Relaxed surfaces of SeSc4O6H2 (R-3m)

Miller indices refer to the conventional cell with roughly a = 3.5 Å, c = 42.3 Å. A slab's termination, or an adsorbate's site, needn't be the most stable one. Unless it was free, the lattice is the bulk crystal's, which may come from another functional.

A (0001) slab (2 H, 6 O, 4 Sc and 1 Se atoms), relaxed in r2SCAN+rVV10:
13
Lattice="3.4786 0 0 -1.7393 3.0126 0 0 0 28.5302" pbc="T T F"
H 0 0 7.462
O 0 0 8.421
Sc 0 2.008 9.645
O 1.739 1.004 10.192
O 0 2.008 11.807
Sc 1.739 1.004 12.34
Se 0 0 14.265
Sc 0 2.008 16.19
O 1.739 1.004 16.724
O 0 2.008 18.338
Sc 1.739 1.004 18.885
O 0 0 20.109
H 0 0 21.068

A (0001) slab (4 H, 12 O, 8 Sc and 2 Se atoms), relaxed in r2SCAN+rVV10 with the first 14 atoms held:
26
Lattice="3.4786 0 0 -1.7393 3.0126 0 0 0 42.5966" pbc="T T F"
Se 0 0 14.265
Sc 0 2.008 16.186
O 1.739 1.004 16.716
O 0 2.008 18.329
Sc 1.739 1.004 18.874
O 0 0 20.104
H 0 0 21.08
H 0 2.008 21.516
O 0 2.008 22.493
Sc 1.739 1.004 23.723
O 0 0 24.267
O 1.739 1.004 25.88
Sc 0 0 26.41
Se 0 2.008 28.331
H 0 0 7.462
O 0 0 8.421
Sc 0 2.008 9.645
O 1.739 1.004 10.192
O 0 2.008 11.807
Sc 1.739 1.004 12.34
Sc 1.739 1.004 30.257
O 0 0 30.79
O 1.739 1.004 32.405
Sc 0 0 32.951
O 0 2.008 34.176
H 0 2.008 35.135
